Relaxed surfaces of Sr3Fe4O9 (Im-3)

Miller indices refer to the conventional cell with roughly a = 12.8 Å. A slab's termination, or an adsorbate's site, needn't be the most stable one. Unless it was free, the lattice is the bulk crystal's, which may come from another functional.

A (110) slab (32 Fe, 72 O and 24 Sr atoms, net moment 18.8 μB), relaxed in r2SCAN+U with the first 76 atoms held:
128
Lattice="11.1089 0 0 -3.7014 10.4741 0 0 0 33.5399" pbc="T T F"
O 5.405 5.831 12.017
Fe 9.404 1.206 12.074
O 3.702 3.397 12.069
Sr -2.859 9.862 12.121
Fe 1.848 2.614 12.236
O -1.647 5.518 12.222
Fe 5.552 7.851 12.236
O 1.642 10.183 12.251
O -0.005 1.83 12.404
Fe 5.401 4.021 12.398
Sr 2.854 5.839 12.352
O 5.699 9.87 12.455
O 2.698 0.948 12.999
O 7.396 7.573 13.013
O -0.924 8.491 13.335
O 8.313 1.99 13.354
Fe -2.003 6.985 13.366
Fe 0.126 10.019 13.375
Sr -0.857 3.724 13.931
Sr 3.616 10.037 13.919
O 4.678 7.659 14.048
O 1.728 3.472 14.06
O 5.752 3.789 14.246
Fe 7.253 2.721 14.684
O 2.04 6.389 14.759
Sr 3.797 2.236 14.972
Sr 6.547 6.14 14.981
O -1.966 6.357 15.098
O 0.669 10.207 15.133
Fe 1.705 4.662 15.463
Fe 3.548 7.299 15.458
O 6.648 1.308 15.702
O 8.378 3.735 15.735
Sr 0.089 7.792 15.72
O 2.966 8.907 16.144
O 0 4.635 16.179
O 2.808 3.938 16.767
Fe 9.254 5.231 16.773
O 4.59 6.524 16.778
Fe 1.848 10.468 16.773
O 4.432 1.554 17.401
O 7.398 5.826 17.366
Sr 7.309 2.669 17.825
O -0.979 6.726 17.811
O 0.75 9.153 17.844
Fe 3.851 3.163 18.087
Fe 5.693 5.799 18.082
O 6.729 0.254 18.413
O 9.364 4.105 18.447
Sr 0.851 4.321 18.564
Sr 3.601 8.225 18.573
O 5.358 4.072 18.786
Fe 0.145 7.74 18.861
O 1.647 6.672 19.3
O 2.72 2.802 19.497
O 5.671 6.989 19.485
Sr 3.783 0.424 19.626
Sr 8.256 6.737 19.615
Fe 7.272 0.442 20.171
O 8.323 1.97 20.211
Fe 9.401 3.476 20.179
O -0.915 8.471 20.192
O 0.002 2.888 20.533
O 4.7 9.513 20.547
O 1.699 0.591 21.09
Fe 1.997 6.44 21.147
O 7.403 8.631 21.141
Sr 4.544 4.622 21.194
O 5.756 0.278 21.295
Fe 1.846 2.61 21.309
O 9.045 4.943 21.324
Fe 5.55 7.847 21.309
Sr 10.257 0.599 21.424
O 1.993 4.63 21.528
O 3.696 7.064 21.477
Fe -2.006 9.255 21.471
O -2.415 7.321 7.937
O -0.288 10.299 7.877
Fe 5.218 0.137 8.215
Fe 9.033 5.527 8.238
O 0.176 0.005 8.58
Sr -0.053 7.888 8.721
O 6.392 1.386 8.827
O 8.058 4.103 8.823
Fe 1.996 0.257 9.033
Fe 7.849 8.618 8.979
O -0.407 5.363 9.18
O 2.093 9.119 9.253
Sr -0.069 2.743 9.618
Fe 7.477 2.595 9.669
Sr 4.707 9.66 9.68
O 6.511 8.052 10.114
O -1.707 9.097 10.075
O 2.078 1.694 10.216
O 8.97 1.559 10.262
Sr 4.528 1.549 10.784
Sr 7.387 5.777 10.76
O 6.453 3.241 11.09
Fe -0.132 5.628 11.051
O 0.937 7.15 11.111
Fe 1.998 8.685 11.082
O 0.98 4.213 11.427
O 3.715 8.152 11.41
O 3.64 2.294 22.01
O 6.427 3.273 21.964
O 6.42 6.223 22.003
Fe 5.399 1.815 22.392
Fe 7.463 4.724 22.403
O 0.968 7.173 22.529
Sr -0.157 4.744 23.07
Sr 2.887 9.07 23.132
O 1.04 2.338 23.287
O 5.549 8.72 23.265
O -1.665 9.018 23.29
O 9.26 1.337 23.497
Fe -0.203 7.983 23.682
Sr 3.017 0.796 24.02
Sr 7.636 7.306 23.972
O 5.386 1.569 24.182
O 7.661 4.814 24.196
O -1.104 6.618 24.243
O 0.775 9.278 24.274
Fe -0.262 1.821 24.407
Fe 5.631 10.11 24.432
Sr 7.51 2.479 24.833
O -0.001 0.09 24.951
O -0.83 3.277 25.037
O 4.056 10.225 25.122

A (111) slab (48 Fe, 108 O and 36 Sr atoms, net moment 18 μB), relaxed in r2SCAN+U with the first 82 atoms held:
192
Lattice="18.1397 0 0 9.0699 15.7095 0 0 0 26.4964" pbc="T T F"
Fe 14.752 0.455 11.26
Fe 2.088 2.706 11.26
Sr 17.099 2.69 11.306
Fe 10.37 12.548 11.26
Sr 25.4 13.463 11.306
Sr 11.92 15.266 11.306
O 17.537 5.744 11.387
O 21.934 7.586 11.404
O 13.742 8.63 11.404
O 22.537 12.316 11.387
O 14.345 13.36 11.387
O 18.743 15.202 11.404
Fe 6.982 2.53 11.532
Sr 10.111 2.546 11.486
Fe 12.458 4.781 11.532
Sr 6.219 5.68 11.486
Sr 10.879 7.483 11.486
Fe 7.77 8.398 11.532
O 8.009 3.937 12.124
O 10.725 4.967 12.124
O 8.475 6.805 12.124
O 3.432 1.959 12.298
O 14.727 1.992 12.298
Sr 15.296 6.753 12.259
Sr 22.783 9.871 12.259
O 9.051 11.758 12.298
Sr 16.339 14.796 12.259
O 19.186 3.695 12.426
O 11.747 12.956 12.426
O 23.487 14.768 12.426
O 6.562 1.452 13.032
O 13.601 4.957 13.032
O 7.047 9.3 13.032
O 19.805 6.369 13.098
Fe 21.541 6.988 13.103
Fe 13.42 9.27 13.103
O 13.753 11.082 13.098
O 20.861 13.967 13.098
Fe 19.457 15.162 13.103
Fe 9.07 5.236 13.248
Fe 18.14 5.236 13.248
Fe 13.605 13.091 13.248
Fe 22.675 13.091 13.248
Fe 4.719 1.203 13.394
Fe 14.738 3.485 13.394
O 16.474 4.104 13.398
Fe 7.752 11.021 13.394
O 24.489 12.215 13.398
O 13.457 15.1 13.398
O 11.093 1.173 13.464
O 4.539 5.516 13.464
O 11.578 9.02 13.464
O 17.094 6.778 14.071
O 21.862 11.414 14.071
O 15.463 13.226 14.071
Sr 13.496 0.602 14.237
Sr 2.843 3.72 14.237
O 14.708 8.514 14.198
O 21.552 8.481 14.198
Sr 10.87 11.387 14.237
O 18.159 14.424 14.198
O 9.664 3.668 14.372
O 7.414 5.506 14.372
O 10.131 6.536 14.372
Fe 10.37 2.075 14.964
Sr 7.26 2.99 15.01
Sr 11.92 4.793 15.01
Fe 5.682 5.692 14.964
Sr 8.029 7.927 15.01
Fe 11.158 7.943 14.964
O 4.397 1.843 15.092
O 14.345 2.887 15.092
O 18.743 4.729 15.109
O 8.467 10.98 15.092
O 12.864 12.823 15.109
O 22.812 13.867 15.109
Fe 16.052 7.767 15.236
Sr 19.181 7.783 15.191
Fe 21.528 10.018 15.236
Sr 15.289 10.916 15.191
Sr 19.949 12.72 15.191
Fe 16.84 13.635 15.236
O 13.408 2.456 7.84
O 4.493 2.87 7.84
O 9.309 10.383 7.84
Sr 15.449 1.196 8.173
Sr 2.381 1.733 8.173
O 17.928 1.753 8.186
Sr 9.38 12.781 8.173
O 25.797 14.65 8.186
O 10.694 15.016 8.186
Fe 17.726 3.596 8.352
Fe 24.302 13.553 8.352
Fe 12.391 14.269 8.352
O 18.213 5.382 8.583
O 13.694 12.955 8.583
O 22.512 13.082 8.583
Sr 6.192 1.454 8.707
Sr 13.785 4.635 8.707
Sr 7.233 9.62 8.707
O 21.178 7.797 8.875
O 14.303 9.18 8.875
O 18.938 14.442 8.875
Fe 12.369 1.799 9.199
Fe 4.444 4.098 9.199
Fe 10.397 9.812 9.199
O 16.03 3.802 9.333
O 24.972 11.981 9.333
O 13.417 15.635 9.333
Fe 0 0 9.361
O 10.606 1.186 9.426
O 4.794 5.932 9.426
O 11.81 8.592 9.426
O 15.15 6.65 9.627
O 22.946 9.796 9.627
O 16.323 14.974 9.627
Fe 9.128 0.005 9.662
Fe 16.729 5.657 9.688
Fe 4.511 7.802 9.662
Fe 13.571 7.902 9.662
Fe 23.016 11.659 9.688
Fe 14.675 14.103 9.688
O 13.55 0.425 9.83
O 2.663 3.763 9.83
O 10.997 11.522 9.83
O 8.091 1.594 10.348
Sr 19.94 6.109 10.281
O 12.714 6.21 10.348
O 6.404 7.906 10.348
Sr 13.46 11.096 10.281
Sr 21.019 14.214 10.281
O 5.714 3.319 10.413
O 12.409 3.289 10.413
O 9.087 9.102 10.413
O 16.477 0.425 10.483
O 1.2 1.228 10.483
O 9.533 14.057 10.483
O 16.94 9.245 16.014
O 19.803 10.048 16.014
O 17.676 12.126 16.014
O 9.052 1.371 16.083
O 11.735 2.567 16.148
O 5.426 4.263 16.148
O 5.731 7.184 16.083
O 12.426 7.154 16.083
O 10.049 8.879 16.148
Sr 16.34 4.364 16.215
Sr 24.33 11.969 16.215
Sr 13.749 15.086 16.215
O 15.477 6.71 16.666
O 22.73 10.048 16.666
O 16.213 14.661 16.666
Fe 4.568 2.571 16.834
Fe 13.629 2.671 16.834
Fe 19.551 4.816 16.808
Fe 9.012 10.468 16.834
Fe 12.535 12.08 16.808
Fe 22.334 14.524 16.808
O 13.334 0.677 16.869
O 2.989 3.823 16.869
O 10.886 11.209 16.869
O 6.33 1.881 17.07
O 13.346 4.541 17.07
O 7.534 9.287 17.07
Fe 18.14 10.473 17.135
O 20.249 6.671 17.163
O 13.792 10.547 17.163
O 20.378 14.201 17.163
Fe 7.743 0.661 17.298
Fe 13.696 6.375 17.298
Fe 5.77 8.674 17.298
O 3.837 1.293 17.622
O 15.101 2.676 17.622
O 8.272 11.74 17.622
Sr 10.906 0.853 17.79
Sr 4.355 5.838 17.79
Sr 11.948 9.019 17.79
O 18.066 5.091 17.913
O 22.837 13.1 17.913
O 13.516 13.227 17.913
Fe 18.553 6.877 18.145
Fe 14.819 11.913 18.145
Fe 21.048 12.629 18.145
Sr 15.759 8.74 18.324
O 18.351 8.72 18.311
Sr 20.831 9.277 18.324
O 16.516 11.166 18.311
O 19.552 11.533 18.311
Sr 17.83 13.401 18.324
O 8.831 0.09 18.657
O 13.647 7.603 18.657
O 4.732 8.017 18.657

A (110) slab (32 Fe, 72 O and 24 Sr atoms, net moment 20.7 μB), relaxed in r2SCAN+U with the first 75 atoms held:
128
Lattice="11.1089 0 0 -3.7014 10.4741 0 0 0 34.5207" pbc="T T F"
O 2.698 0.948 11.961
O 7.396 7.573 11.975
O 8.313 1.99 12.316
Fe -2.003 6.985 12.328
O -0.924 8.491 12.297
Fe 0.126 10.019 12.337
Sr -0.857 3.724 12.893
Sr 3.616 10.037 12.881
O 1.728 3.472 13.022
O 4.678 7.659 13.01
O 5.752 3.789 13.208
Fe 7.253 2.721 13.647
O 2.04 6.389 13.721
Sr 3.797 2.236 13.934
Sr 6.547 6.14 13.943
O -1.966 6.357 14.06
O 0.669 10.207 14.095
Fe 1.705 4.662 14.425
Fe 3.548 7.299 14.42
O 6.648 1.308 14.664
O 8.378 3.735 14.697
Sr 0.089 7.792 14.682
O 0 4.635 15.141
O 2.966 8.907 15.106
O 2.808 3.938 15.729
Fe 9.254 5.231 15.735
O 4.59 6.524 15.74
Fe 1.848 10.468 15.735
O 7.398 5.826 16.328
O 4.432 1.554 16.363
Sr 7.309 2.669 16.787
O -0.979 6.726 16.773
O 0.75 9.153 16.806
Fe 3.851 3.163 17.049
Fe 5.693 5.799 17.044
O 6.729 0.254 17.375
O 9.364 4.105 17.409
Sr 0.851 4.321 17.526
Sr 3.601 8.225 17.535
O 5.358 4.072 17.748
Fe 0.145 7.74 17.823
O 1.647 6.672 18.262
O 5.671 6.989 18.447
O 2.72 2.802 18.459
Sr 3.783 0.424 18.588
Sr 8.256 6.737 18.577
Fe 7.272 0.442 19.133
Fe 9.401 3.476 19.141
O 8.323 1.97 19.173
O -0.915 8.471 19.154
O 0.002 2.888 19.495
O 4.7 9.513 19.509
O 1.699 0.591 20.052
Fe 1.997 6.44 20.109
O 7.403 8.631 20.104
Sr 4.544 4.622 20.156
O 5.756 0.278 20.257
Fe 1.846 2.61 20.271
O 9.045 4.943 20.286
Fe 5.55 7.847 20.271
Sr 10.257 0.599 20.386
O 3.696 7.064 20.439
Fe -2.006 9.255 20.433
O 1.993 4.63 20.49
O 3.69 2.333 21.047
O 6.4 6.182 21.033
Fe 5.4 1.745 21.401
O 6.478 3.25 21.369
Fe 7.529 4.779 21.409
O 0.906 7.224 21.388
Sr -0.09 4.796 21.954
Sr 2.844 8.958 21.966
O 0.972 2.419 22.083
O 5.429 8.706 22.095
O -1.656 9.023 22.28
O 7.906 3.832 7.975
O 6.584 1.035 8.073
O 2.036 9.517 8.505
O -0.866 5.266 8.585
Fe 7.453 2.386 8.697
Sr -0.004 2.894 8.688
Sr 4.628 9.567 8.683
O 9.074 1.515 9.104
O 1.958 1.631 9.393
Sr 7.671 5.842 9.41
O 6.555 8.112 9.39
Sr 4.441 1.276 9.494
O 6.387 2.911 10.055
Fe -0.077 5.709 10.059
Fe 2.001 8.648 10.079
O 0.996 7.147 10.338
O 1.063 4.308 10.389
O 3.739 8.041 10.385
O 5.547 5.747 10.908
Sr -2.932 9.896 10.938
Fe 9.351 1.262 10.987
O 3.736 3.361 11.039
Fe 1.915 2.553 11.106
Fe 5.635 7.791 11.063
O -1.578 5.534 11.213
O -0.054 1.884 11.28
Fe 5.459 3.944 11.299
Sr 2.923 5.802 11.34
O 5.619 9.919 11.275
O 1.663 10.102 11.272
Fe -0.151 7.95 22.69
Sr 2.747 0.91 22.852
Sr 7.449 7.499 22.905
O 9.7 0.986 22.986
O 5.291 1.294 23.211
O 7.902 4.987 23.219
Sr 7.771 2.427 23.586
Fe -0.002 2.093 23.686
O 1.044 8.937 23.715
Fe 5.434 9.77 23.669
O -0.526 6.506 23.753
O -1.045 3.585 24.126
O 3.651 10.266 24.156
Fe -1.821 5.301 24.617
Fe 1.793 10.456 24.555
O 1.337 1.423 24.768
O 6.515 8.785 24.77
O 8.738 6.636 25.794
O 4.227 0.073 25.874
Sr -0.23 8.008 25.881
Fe 2.299 0.415 26.009
Fe 7.832 8.295 25.999
O -1.964 9.326 26.837

A (321) slab (48 Fe, 108 O and 36 Sr atoms, net moment 29.2 μB), relaxed in r2SCAN+U with the first 74 atoms held:
192
Lattice="11.1089 0 0 -3.7014 27.7093 0 0 0 26.5247" pbc="T T F"
Fe 1.7 0.393 11.24
O 4.456 16.921 11.275
O 6.734 18.596 11.297
Fe 1.851 12.864 11.548
O 2.724 21.358 11.488
Fe 5.554 26.719 11.548
O 0.977 4.37 11.608
O 8.077 7.133 11.798
O -0.754 8.808 11.82
O -0.004 13.621 11.914
Fe -1.703 22.218 11.911
Fe 2.002 25.336 11.855
O 6.514 11.641 11.966
O 2.727 14.617 12.039
O 3.701 26.034 11.962
Sr 7.307 16.283 12.268
Sr 3.787 19.154 12.388
O 8.327 20.806 12.434
O 0.007 21.778 12.438
Sr 4.549 23.634 12.495
O -2.059 23.979 12.512
Fe -1.71 13.83 12.599
O 9.448 3.403 12.696
Fe 3.851 15.919 12.699
Sr 6.55 0.614 12.785
O 1.998 23.75 12.808
O 6.404 25.395 12.813
O 0.911 26.496 12.807
Fe 7.277 19.349 12.897
O 9.135 0.418 12.99
Sr 2.846 3.24 12.986
O 5.441 3.483 13.026
O 2.05 0.778 13.061
Fe -0.154 4.491 13.058
Sr 7.497 5.043 13.144
O -0.735 6.236 13.18
Fe 9.256 7.916 13.262
O 8.138 9.596 13.345
Fe 1.851 21.771 13.262
Sr -0.094 10.789 13.381
Fe 7.557 11.341 13.467
O 1.962 12.349 13.498
Sr 4.557 12.592 13.538
O 5.353 15.053 13.464
O -1.732 15.414 13.535
Fe 7.534 24.192 13.628
Sr 0.853 15.218 13.74
O 2.791 17.045 13.717
O 8.406 18.146 13.712
O 1.704 19.791 13.717
O 9.064 12.429 13.829
Fe -0.15 27.622 13.826
Fe 9.113 2.002 13.926
O 5.76 19.562 14.012
Sr -0.847 19.907 14.03
O 3.695 21.763 14.087
O 6.483 22.735 14.09
Sr -0.086 24.387 14.137
Sr -3.606 27.258 14.257
O 4.676 1.215 14.486
O 7.407 2.211 14.611
O 0.889 4.191 14.559
O 0.001 17.507 14.562
Fe 5.405 21.323 14.613
O 8.157 7.024 14.705
O -0.674 8.699 14.726
Fe 1.7 18.205 14.669
O 6.426 11.461 14.917
Fe 5.552 2.968 14.977
Fe -1.853 16.822 14.977
O 0.977 22.183 15.037
O -3.032 24.945 15.228
O -0.754 26.62 15.249
Fe 5.703 15.439 15.285
O 6.508 0.922 8.114
O 0.946 26.719 8.15
O 8.666 14.323 8.34
O 3.413 8.336 8.436
Fe 1.825 7.575 8.484
Fe 9.732 4.318 8.592
O 6.993 23.098 8.786
Sr 3.411 26.345 8.849
O 0.287 3.712 8.869
O 3.67 22.659 8.927
Sr 4.181 1.202 8.992
O 8.625 3.018 9.14
O 9.311 5.936 9.263
O 0.66 8.727 9.251
O 1.966 5.971 9.363
Sr 4.588 6.403 9.426
O 6.623 7.583 9.381
Fe 5.357 23.396 9.366
O -0.825 24.373 9.428
Fe 0.159 25.77 9.355
Fe 7.39 1.664 9.461
Sr 2.863 10.588 9.472
O 5.839 13.539 9.514
Fe 7.379 14.673 9.462
O 6.49 16.366 9.526
Sr -0.787 13.13 9.554
O 1.8 13.195 9.637
O 5.308 10.444 9.772
Sr 3.71 14.626 9.777
O 4.558 19.45 9.782
O 9.436 10.913 9.949
Sr 7.421 20.9 9.896
Fe 1.83 4.011 9.963
O 1.686 24.987 10.048
O 5.437 25.12 10.029
Fe 5.535 17.846 10.051
Fe 3.97 21.223 10.094
O -1.595 21.915 10.13
Sr 0.81 22.591 10.136
Fe 7.681 6.355 10.151
Sr -3.027 24.893 10.21
O -0.824 27.061 10.213
O 8.445 0.306 10.253
O 1.863 2.032 10.385
O 3.752 4.024 10.36
Fe -0.233 9.924 10.414
Fe 5.517 12.021 10.466
O 5.895 1.843 10.684
Sr 10.302 2.005 10.662
O 6.482 5.003 10.688
Sr 7.538 9.485 10.697
Sr -0.088 6.709 10.81
O 5.506 22.1 10.855
O 7.429 27.335 11.09
Fe 5.405 3.588 11.163
O 1.13 10.98 11.191
O 3.832 12.267 11.159
O 8.278 14.328 11.151
O 6.282 4.807 15.318
O 10.248 1.521 15.373
O 3.566 3.56 15.362
Fe 1.944 12.331 15.35
O 7.417 16.138 15.361
Sr -0.326 6.295 15.703
Sr 7.358 9.116 15.728
O -1.867 21.429 15.68
O 1.448 14.059 15.834
O 0.918 10.868 15.892
Sr 8.213 13.805 15.858
Fe 1.853 3.81 16.1
Fe 7.546 5.941 16.124
Sr 6.681 18.322 16.058
O 3.602 12.023 16.191
O 5.593 13.837 16.202
O 4.664 16.644 16.221
Fe -0.26 9.467 16.348
O -1.075 15.581 16.32
Sr 2.694 20.98 16.315
O 2.208 18.634 16.41
Fe -0.314 22.298 16.412
O 5.354 21.566 16.484
Sr 7.526 22.891 16.516
Fe -1.831 25.725 16.475
O 9.005 4.971 16.625
Fe 5.578 11.843 16.568
O -1.934 18.495 16.561
Sr 3.695 1.226 16.746
O -0.942 24.053 16.745
O 5.601 2.666 16.958
Sr 8.181 2.707 16.971
O -2.824 27.159 17
Fe 0.022 1.173 17.072
O 1.571 2.266 17.065
Sr 4.67 4.974 17.09
O 2.058 5.365 17.104
O 5.259 9.96 17.098
Fe -0.027 14.216 17.088
O 6.426 6.991 17.224
O 0.833 8.255 17.233
O 9.216 9.848 17.208
Fe -1.772 20.208 17.231
Fe 3.697 17.835 17.34
Sr 2.796 9.99 17.356
O -1.194 12.792 17.382
Sr 3.207 14.708 17.539
O 0.012 20.855 17.547
O 7.16 12.071 17.622
Sr 0.418 17.239 17.701
O 4.958 19.084 17.829
Fe 2.097 7.031 17.883
Fe 5.239 8.233 17.912
Fe 8.817 11.473 17.901
Fe 6.035 20.54 17.958
O 7.852 20.982 18.114
O 9.819 1.489 18.175
O 0.884 14.921 18.429
O 2.752 16.821 18.453
O 3.539 7.945 18.604

A (211) slab (32 Fe, 72 O and 24 Sr atoms, net moment 22 μB), relaxed in r2SCAN+U with the first 52 atoms held:
128
Lattice="11.1089 0 0 0 18.1397 0 0 0 27.7866" pbc="T T F"
Fe 3.846 7.752 11.827
O 6.509 3.413 11.916
O 6.478 14.708 11.905
Fe 9.395 5.682 12.124
O 1.699 11.747 12.094
O 3.69 13.753 12.085
O 10.35 0.603 12.308
O 8.401 10.131 12.4
O 5.756 11.578 12.428
Sr 10.257 11.92 12.38
O 2.786 9.051 12.614
O 8.072 17.094 12.604
O 5.348 7.047 12.742
O 9.372 7.414 12.744
Fe 5.4 13.42 12.685
O 0.972 14.345 12.939
Sr 0.848 7.26 12.982
O 1.957 4.397 13.287
Sr 4.552 4.644 13.28
Fe 1.695 10.37 13.33
Fe 7.552 3.402 13.447
O 11.105 9.664 13.356
Sr 11.01 2.843 13.467
O 9.059 4.539 13.597
O 8.133 1.666 13.657
Fe 9.251 0 13.893
Fe 9.251 9.07 13.893
O 10.369 16.474 14.13
O 9.443 13.601 14.19
Fe 10.951 14.738 14.34
Sr 7.492 15.296 14.32
O 7.398 8.475 14.43
Fe 5.698 7.77 14.457
Sr 2.841 13.496 14.506
O 5.437 13.742 14.5
O 6.421 3.794 14.848
Sr 6.545 10.879 14.805
O 9.13 10.725 15.043
O 2.046 11.093 15.045
Fe 1.993 4.719 15.101
O 10.431 1.046 15.183
O 4.607 9.089 15.173
Sr 8.246 6.219 15.406
O 1.638 6.562 15.359
O 10.101 8.009 15.386
O 8.153 17.537 15.478
O 3.704 4.387 15.702
O 5.695 6.393 15.692
Fe 9.108 12.458 15.663
O 0.915 3.432 15.882
O 0.884 14.727 15.871
Fe 3.547 10.388 15.959
O 8.383 5.015 7.939
Fe 7.405 5.912 8.981
O 7.08 7.695 9.015
O 5.781 5.123 9.112
Sr 3.506 5.961 9.237
Fe 5.79 8.976 9.217
O 3.372 17.625 9.209
Sr 10.297 4.327 9.32
O 1.673 4.494 9.296
Fe 1.797 16.845 9.299
Sr 3.064 1.927 9.632
O 5.444 1.98 9.69
O 0.504 17.983 9.802
O 6.144 10.676 9.906
Fe 9.587 13.696 9.943
O 9.462 2.236 10.036
O 4.2 8.457 10.105
O 6.515 17.062 10.175
Fe 5.57 3.65 10.319
O 9.188 15.401 10.296
O 0.151 13.239 10.409
O 1.996 15.371 10.404
Sr 4.541 15.895 10.505
O 8.334 5.779 10.601
Fe 10.897 1.357 10.698
O 8.495 12.48 10.719
Sr 7.439 1.111 10.936
O 3.81 3.984 10.971
Sr 3.876 10.856 11.06
Fe 7.607 16.027 11.149
O 1.174 2.523 11.24
Fe 1.812 4.416 11.241
Fe 7.274 11.212 11.301
Fe 1.772 13.684 11.407
O 2.656 6.408 11.478
Sr 7.397 7.934 11.543
O 11.085 5.24 11.557
Sr 10.892 16.453 11.69
Sr 7.402 1.683 16.096
O 4.696 11.815 16.276
O 7.411 12.786 16.284
Fe 5.618 4.484 16.376
Fe 0.084 6.917 16.46
Fe 5.568 13.579 16.51
Fe 10.883 2.122 16.613
Sr 0.147 10.033 16.56
O 6.359 15.435 16.557
Sr 10.789 17.047 16.586
O 3.59 14.304 16.758
Sr 3.267 7.542 16.951
O 10.017 5.591 17.095
Fe 7.565 16.777 17.089
O 10.2 12.461 17.2
O 5.322 2.774 17.323
O 9.275 2.642 17.433
Sr 2.87 2.724 17.362
O 7.25 4.866 17.366
Fe 1.906 14.714 17.41
O 0.973 7.969 17.595
O 3.172 9.845 17.635
O 0.887 1.066 17.664
Fe 8.908 4.377 17.816
O 9.032 15.933 17.789
O 6.424 17.971 17.989
Sr 4.713 15.95 18.24
O 2.104 16.38 18.165
Fe 5.272 1.216 18.432
Sr 8.113 13.817 18.431
Sr 3.681 12.069 18.546
O 5.607 13.63 18.512
Fe 2.139 0.03 18.603
O 1.581 13.4 18.717
Fe 0.043 12.487 18.75
O 0.608 10.96 18.895
O 3.557 1.083 19.143
O 10.051 13.058 19.821
